Relaxed structures: I4/mmm WSi2(001) on Fm-3m BaTe(100)

5 cells of WSi2(001) on 2 of BaTe(100), with [2-10] along [001]; the film is strained by −2.0% and −2.0% in the plane and +0.9% along its normal. The learned potential PET-MAD placed the film on the substrate, for up to three pairs of terminations. DFT then relaxed up to 6 Å on each side of the interface, with the rest of the substrate held and the rest of the film rigid, and the same atoms of each slab alone.

The strained slab of I4/mmm WSi2(001) alone (30 Si and 15 W atoms), relaxed in r2SCAN+rVV10:
45
Lattice="4.9642 4.9642 0 -4.9642 4.9642 0 0 0 24" pbc="T T F"
Si 2.105 3.202 6.836
Si -0.874 4.194 6.836
Si -3.852 5.187 6.836
Si 3.097 6.18 6.836
Si 0.119 7.173 6.836
W 0.119 2.209 8.09
W -2.86 3.202 8.09
W 4.09 4.194 8.09
W 1.112 5.187 8.09
W -1.867 6.18 8.09
Si 2.105 3.202 9.381
Si -0.874 4.194 9.381
Si -3.852 5.187 9.381
Si 3.097 6.18 9.381
Si 0.119 7.173 9.381
Si 0.118 2.209 10.702
Si -2.86 3.202 10.702
Si 4.09 4.195 10.702
Si 1.111 5.187 10.702
Si -1.867 6.18 10.702
W 2.104 3.202 12
W -0.875 4.195 12
W -3.853 5.188 12
W 3.097 6.18 12
W 0.118 7.173 12
Si 0.119 2.208 13.307
Si -2.859 3.2 13.307
Si 4.091 4.193 13.307
Si 1.112 5.186 13.307
Si -1.866 6.179 13.307
Si 2.107 3.199 14.625
Si -0.872 4.192 14.625
Si -3.851 5.185 14.625
Si 3.099 6.177 14.625
Si 0.121 7.17 14.625
W 0.12 2.207 15.873
W -2.858 3.2 15.873
W 4.092 4.193 15.873
W 1.113 5.186 15.873
W -1.865 6.178 15.873
Si 2.109 3.202 17.204
Si -0.869 4.194 17.204
Si -3.848 5.187 17.204
Si 3.102 6.18 17.204
Si 0.124 7.173 17.204
